Relaxed structures: C2/m Ni3Sn4(001) on Fm-3m CaS(100)

2 cells of Ni3Sn4(001) on 3 of CaS(100), with [010] along [011]; the film is strained by −0.5% and −0.6% in the plane and +0.7% along its normal. The learned potential PET-MAD placed the film on the substrate, for up to three pairs of terminations. DFT then relaxed up to 6 Å on each side of the interface, with the rest of the substrate held and the rest of the film rigid, and the same atoms of each slab alone.

The interface (21 Ca, 18 Ni, 21 S and 24 Sn atoms), relaxed in r2SCAN+rVV10:
84
Lattice="4.0193 0 0 0 12.0579 0 0 0 46.08" pbc="T T F"
S 2.013 2.008 6.54
S 2.013 6.027 6.54
S 2.013 10.046 6.54
Ca 0.003 4.017 6.622
Ca 0.003 8.036 6.622
Ca 0.003 12.055 6.622
S 0.001 -0.001 9.415
Ca 2.012 2.009 9.38
S 0.001 4.019 9.415
Ca 2.012 6.028 9.38
S 0.001 8.038 9.415
Ca 2.012 10.047 9.38
Ca 0 0 12.238
S 2.01 2.01 12.238
Ca 0 4.019 12.238
S 2.01 6.029 12.238
Ca 0 8.039 12.238
S 2.01 10.048 12.238
S 0 0 15.08
Ca 2.01 2.01 15.08
S 0 4.019 15.08
Ca 2.01 6.029 15.08
S 0 8.039 15.08
Ca 2.01 10.048 15.08
Ca 0 0 17.922
S 2.01 2.01 17.922
Ca 0 4.019 17.922
S 2.01 6.029 17.922
Ca 0 8.039 17.922
S 2.01 10.048 17.922
Ca 2.01 2.035 20.727
S 0 12.037 20.702
S 0 4.049 20.768
Ca 2.01 6.031 20.776
S 0 8.049 20.811
Ca 2.01 10.042 20.776
Ca 0.001 0.043 23.442
S 2.01 1.98 23.47
S 2.01 6.081 23.65
Ca 0.001 3.927 23.659
Ca 0.001 8.109 23.67
S 2.01 10.086 23.711
Ni 2.011 10.157 26.075
Sn 2.011 5.573 26.32
Ni 0.001 4.043 26.538
Sn 0.001 11.799 26.527
Sn 2.011 2.471 26.801
Sn 0.002 8.548 26.89
Ni 0.001 6.204 27.808
Ni 2.011 0.214 27.958
Sn 2.011 9.902 28.768
Sn 0.001 3.87 28.966
Sn 2.011 6.712 29.405
Sn 0.001 0.632 29.513
Ni 0.001 8.382 29.54
Ni 2.011 2.312 29.608
Ni 0.001 2.689 31.249
Ni 2.011 8.718 31.249
Sn 2.011 4.416 31.361
Sn 0.002 10.444 31.361
Sn 2.011 1.165 31.997
Sn 0.001 7.194 31.997
Ni 0.002 4.884 32.946
Ni 2.011 10.913 32.946
Sn 0.001 2.577 33.894
Sn 2.011 8.606 33.894
Sn 2.012 5.358 34.528
Sn 0.002 11.387 34.528
Ni 2.01 1.053 34.642
Ni 0.001 7.082 34.642
Ni 0.001 1.422 36.287
Ni 2.01 7.451 36.287
Sn 2.01 3.102 36.45
Sn 0 9.131 36.45
Sn 0 5.901 36.978
Sn 2.01 11.93 36.978
Ni 0 3.539 38
Ni 2.009 9.568 38
Sn 4.017 1.251 39.062
Sn 2.007 7.28 39.062
Ni 4.016 5.691 39.428
Ni 2.007 11.72 39.428
Sn 2.009 4.097 39.538
Sn 4.018 10.126 39.538

The strained slab of C2/m Ni3Sn4(001) alone (18 Ni and 24 Sn atoms), relaxed in r2SCAN+rVV10:
42
Lattice="4.0193 0 0 0 12.0579 0 0 0 26.88" pbc="T T F"
Sn 2.012 5.735 6.852
Sn 0.003 11.764 6.852
Ni 0.003 4.134 6.955
Ni 2.012 10.163 6.956
Sn 2.012 2.526 7.338
Sn 0.003 8.555 7.338
Ni 2.012 0.223 8.393
Ni 0.003 6.252 8.393
Sn 0.003 3.902 9.399
Sn 2.013 9.931 9.399
Sn 0.003 0.674 9.927
Sn 2.013 6.703 9.927
Ni 2.013 2.347 10.072
Ni 0.003 8.376 10.072
Ni 0.003 2.721 11.741
Ni 2.013 8.75 11.741
Sn 2.013 4.447 11.853
Sn 0.004 10.476 11.853
Sn 2.013 1.197 12.489
Sn 0.003 7.226 12.489
Ni 0.004 4.915 13.438
Ni 2.013 10.944 13.438
Sn 0.003 2.608 14.386
Sn 2.013 8.637 14.386
Sn 2.014 5.389 15.019
Sn 0.004 11.418 15.019
Ni 2.012 1.085 15.133
Ni 0.003 7.114 15.133
Ni 0.002 1.454 16.779
Ni 2.012 7.482 16.779
Sn 2.012 3.133 16.941
Sn 0.002 9.162 16.941
Sn 0.002 5.932 17.47
Sn 2.012 11.961 17.47
Ni 0.002 3.571 18.492
Ni 2.011 9.6 18.492
Sn 4.019 1.282 19.553
Sn 2.009 7.311 19.553
Ni 4.018 5.722 19.92
Ni 2.009 11.751 19.92
Sn 2.011 4.129 20.03
Sn 0.001 10.158 20.03
